Relaxed structures from a DFT study of an O vacancy holding one H in amorphous InGaZnO4 of low density (4.75 g/cm³)

They can include metastable forms and reference structures, such as a clean host or a free molecule. Learned potentials proposed many of the starting structures, and made any amorphous part.

A periodic cell (Ga24HIn24O95Zn24, charge +1), relaxed in r2SCAN:
168
Lattice="13.7357 0 0 0 13.7357 0 0 0 13.7357" pbc="T T T"
O 13.125 3.247 0.041
Ga 0.257 8.497 0.011
Ga 13.449 11.56 0.014
Ga 9.768 1.784 0.129
O 9.049 12.361 0.129
Ga 9.241 5.043 0.227
O 7.907 1.245 0.262
Zn 2.921 9.758 0.261
O 6.676 7.727 0.375
O 9.732 9.522 0.407
Ga 6.189 5.969 0.499
O 10.169 3.491 0.763
Zn 8.536 8.058 0.892
O 1.303 11.18 0.922
O 6.244 11.343 0.948
In 1.414 3.59 0.982
O 11.969 12.217 0.957
In 4.207 1.866 1.145
O 1.882 5.671 1.234
Zn 5.936 9.285 1.269
Ga 11.984 3.821 1.441
O 0.578 0.663 1.462
O 9.075 6.33 1.529
In 8.525 10.943 1.484
Zn 2.038 13.07 1.498
O 3.999 13.491 1.463
O 11.667 5.628 1.696
O 4.066 9.277 1.745
O 0.378 8.557 1.845
O 9.959 0.877 1.917
In 0.001 6.366 1.935
Zn 7.999 0.785 2.237
Ga 10.907 13.09 2.231
O 6.158 5.352 2.284
O 2.718 2.746 2.383
O 0.039 4.152 2.425
O 7.69 9.299 2.426
Zn 5.572 12.193 2.647
O 8.176 2.703 2.818
O 5.325 2.598 2.865
Ga 10.346 6.112 2.877
In 0.709 10.384 2.888
O 9.751 11.799 2.921
O 11.626 2.833 2.999
Ga 6.743 3.766 3.042
O 6.666 13.626 3.179
Zn 0.093 0.152 3.325
Zn 3.697 3.878 3.418
O 1.441 12.443 3.377
Ga 9.865 2.824 3.527
Ga 3.871 9.464 3.581
O 12.035 13.097 3.699
O 13.174 6.606 3.866
O 10.391 7.642 3.873
O 12.673 10.101 3.906
O 4.51 11.204 3.862
O 9.745 4.718 4.005
In 5.782 6.471 4.043
Zn 8.599 8.623 3.996
Zn 12.298 8.274 4.095
Zn 5.569 1.041 4.207
In 13.283 3.288 4.205
O 2.159 9.777 4.256
In 11.001 11.131 4.44
O 4.143 5.226 4.515
O 4.462 7.994 4.494
O 7.693 6.984 4.583
O 6.834 4.448 4.843
In 2.972 12.274 4.816
O 3.82 0.442 4.916
O 13.568 1.353 4.931
O 10.024 1.658 4.951
Zn 11.594 0.519 5.167
Ga 8.49 5.373 5.229
Zn 3.246 6.615 5.443
O 9.605 9.724 5.387
O 13.602 4.536 5.743
Ga 13.565 6.41 5.668
O 1.489 7.244 5.853
O 5.661 1.907 5.993
O 12.351 7.744 6.127
Zn 1.774 9.528 6.137
O 10.92 12.068 6.242
In 10.339 7.908 6.279
Ga 6.623 3.386 6.43
Ga 3.807 1.426 6.479
O 2.474 11.356 6.568
O 8.468 3.638 6.692
O 9.324 6.175 6.66
Zn 0.289 0.89 6.812
In 9.857 2.115 6.942
O 11.574 0.826 7.17
Zn 9.874 10.702 7.225
O 2.286 0.557 7.266
O 3.628 6.244 7.397
O 13.58 12.801 7.527
O 3.493 2.792 7.642
Zn 13.237 4.005 7.557
O 11.254 3.588 7.751
Ga 11.766 12.78 7.783
O 1.496 9.072 7.932
O 6.105 4.182 7.984
O 13.698 5.862 8.021
In 1.815 6.997 7.964
O 9.855 8.969 8.06
In 9.698 4.923 8.245
In 1.773 12.374 8.2
O 0.08 2.285 8.304
In 4.087 4.608 8.526
O 10.467 11.794 8.754
O 9.633 1.603 8.967
In 2.084 2.068 9.066
In 11.827 1.907 9.201
O 10.868 6.271 9.364
O 2.211 4.306 9.519
Ga 12.706 6.308 9.494
H 3.716 11.887 9.507
Ga 6.749 3.847 9.709
O 8.493 4.4 9.841
O 12.754 8.168 9.792
In 10.661 8.352 9.775
In 0.795 9.18 9.847
O 1.676 0.029 9.911
O 11.963 13.596 9.904
O 1.762 7.281 10.069
O 1.048 11.188 10.162
O 6.816 2.042 10.289
O 5.189 4.529 10.437
Ga 10.432 12.572 10.388
Ga 8.623 1.567 10.461
Zn 13.707 13.132 10.624
Ga 1.499 5.556 10.675
O 3.516 2.067 10.814
O 11.56 3.167 10.769
O 13.41 5.346 10.926
O 8.923 13.508 10.996
In 2.831 12.02 11.055
Zn 9.94 4.09 11.215
Zn 5.276 1.326 11.312
O 0.507 1.85 11.737
Zn 13.11 3.572 11.774
O 10.708 8.285 11.796
O 10.822 11.367 11.759
Ga 2.266 1.369 12.029
O 8.957 2.526 12.052
In 4.07 3.995 12.127
O 5.813 13.351 12.083
O 2.319 5.189 12.247
O 10.165 5.509 12.471
O 13.584 12.886 12.528
Zn 11.601 6.673 12.635
O 3.669 10.833 12.605
O 2.887 13.471 12.58
In 7.718 13.29 12.72
Ga 10.936 9.795 12.784
O 11.167 0.871 13.095
O 5.332 2.499 13.088
Zn 7.224 2.884 13.07
O 12.864 9.883 13.138
O 2.064 8.175 13.241
Zn 10.834 12.722 13.153
O 2.722 2.592 13.417
In 13.211 1.04 13.46
O 4.502 5.698 13.521
O 13.192 6.891 13.549
In 4.656 12.381 13.52
O 7.444 4.738 13.563
Ga 2.755 6.449 13.562

A periodic cell (Ga24HIn24O95Zn24, charge +1), relaxed in HSE06:
168
Lattice="13.7357 0 0 0 13.7357 0 0 0 13.7357" pbc="T T T"
O 13.13 3.218 0.047
Ga 0.251 8.514 0.012
Ga 13.446 11.567 0.03
Ga 9.763 1.775 0.141
O 9.032 12.345 0.128
Ga 9.227 5.036 0.228
O 7.912 1.238 0.256
Zn 2.942 9.732 0.257
O 6.667 7.725 0.36
O 9.729 9.52 0.386
Ga 6.181 5.971 0.496
O 10.166 3.486 0.743
Zn 8.525 8.055 0.877
In 1.412 3.592 0.99
O 1.281 11.184 0.958
O 6.242 11.344 0.968
O 11.972 12.241 0.972
In 4.191 1.867 1.133
O 1.838 5.665 1.182
Zn 5.938 9.292 1.255
Ga 11.971 3.815 1.43
O 3.986 13.509 1.45
O 0.573 0.647 1.526
O 9.079 6.331 1.516
In 8.545 10.926 1.478
Zn 2.036 13.054 1.544
O 11.651 5.612 1.677
O 0.389 8.56 1.84
O 4.072 9.277 1.763
O 9.953 0.85 1.911
In 13.714 6.368 1.893
Zn 7.998 0.796 2.243
O 6.164 5.361 2.284
Ga 10.897 13.075 2.252
O 2.729 2.763 2.363
O 0.028 4.14 2.416
O 7.698 9.299 2.416
Zn 5.613 12.163 2.683
O 5.335 2.59 2.848
O 8.181 2.723 2.801
Ga 10.344 6.12 2.865
In 0.715 10.362 2.905
O 9.76 11.765 2.923
O 11.599 2.842 2.99
Ga 6.74 3.771 3.037
O 6.682 13.619 3.199
Zn 0.088 0.103 3.378
Zn 3.731 3.864 3.41
O 1.455 12.417 3.426
Ga 9.849 2.865 3.544
Ga 3.88 9.455 3.594
O 12.007 13.096 3.729
O 13.125 6.614 3.798
O 10.37 7.65 3.85
O 12.664 10.112 3.899
O 4.514 11.194 3.893
O 9.736 4.743 4.008
In 5.793 6.468 4.041
Zn 8.582 8.621 4.007
Zn 12.264 8.284 4.074
Zn 5.581 1.037 4.218
In 13.266 3.265 4.175
O 2.166 9.757 4.267
O 4.18 5.213 4.501
O 4.479 7.984 4.49
In 10.995 11.126 4.458
O 7.679 6.982 4.613
O 6.842 4.441 4.833
In 2.994 12.273 4.848
O 3.838 0.426 4.939
O 13.548 1.36 4.933
O 9.997 1.693 4.958
Zn 11.564 0.554 5.165
Ga 8.488 5.378 5.251
Zn 3.273 6.588 5.437
O 9.607 9.712 5.398
Ga 13.531 6.376 5.576
O 13.487 4.518 5.709
O 1.476 7.08 5.795
O 5.676 1.902 6.003
O 12.338 7.705 6.088
Zn 1.804 9.586 6.145
O 10.886 12.056 6.249
In 10.346 7.917 6.284
Ga 6.617 3.396 6.423
Ga 3.823 1.409 6.494
O 2.477 11.395 6.607
O 8.456 3.675 6.681
O 9.332 6.195 6.671
Zn 0.292 0.906 6.812
In 9.813 2.139 6.939
O 11.521 0.837 7.165
O 2.281 0.563 7.268
Zn 9.858 10.711 7.253
O 3.632 6.22 7.395
Zn 13.198 3.994 7.537
O 13.55 12.816 7.491
O 3.518 2.778 7.643
O 11.209 3.594 7.75
O 1.439 8.954 7.835
Ga 11.747 12.798 7.759
In 1.776 6.903 7.889
O 6.103 4.175 7.981
O 13.684 5.808 8.062
O 9.907 8.974 8.071
In 1.702 12.386 8.226
O 0.062 2.283 8.305
In 9.701 4.961 8.258
In 4.097 4.601 8.523
O 10.492 11.823 8.769
O 9.583 1.623 8.948
In 2.095 2.067 9.038
In 11.77 1.939 9.167
O 10.896 6.28 9.38
O 2.226 4.266 9.493
Ga 12.733 6.286 9.537
H 3.991 12.088 9.633
Ga 6.75 3.853 9.702
O 8.487 4.422 9.828
O 12.815 8.149 9.832
In 10.73 8.355 9.764
In 0.889 9.119 9.78
O 1.673 0.054 9.891
O 11.947 13.677 9.93
O 1.802 7.223 9.997
O 1.307 11.08 10.031
O 6.803 2.051 10.288
O 5.191 4.529 10.431
Ga 10.459 12.602 10.399
Ga 8.602 1.563 10.456
Ga 1.525 5.52 10.639
O 11.544 3.182 10.745
O 3.506 2.071 10.822
Zn 13.699 13.565 10.754
O 13.451 5.303 10.941
In 2.928 12.007 11.034
O 8.926 13.515 10.994
Zn 9.918 4.093 11.222
Zn 5.264 1.306 11.301
O 0.474 1.747 11.757
Zn 13.078 3.534 11.782
O 10.706 8.323 11.774
O 10.821 11.397 11.77
Ga 2.278 1.356 12.038
O 8.94 2.521 12.041
In 4.085 3.991 12.119
O 5.829 13.36 12.121
O 2.361 5.191 12.206
O 10.144 5.515 12.477
O 3.694 10.838 12.636
O 13.576 12.903 12.564
O 2.904 13.459 12.557
Zn 11.547 6.718 12.654
In 7.734 13.29 12.713
Ga 10.935 9.82 12.773
O 11.174 0.883 13.115
O 5.312 2.503 13.096
Zn 7.213 2.875 13.075
O 2.054 8.167 13.237
O 12.855 9.9 13.155
Zn 10.826 12.733 13.179
O 2.691 2.588 13.415
O 4.495 5.693 13.529
Ga 2.749 6.44 13.534
In 4.663 12.388 13.539
In 13.198 1.016 13.559
O 7.432 4.731 13.573
O 13.149 6.929 13.555
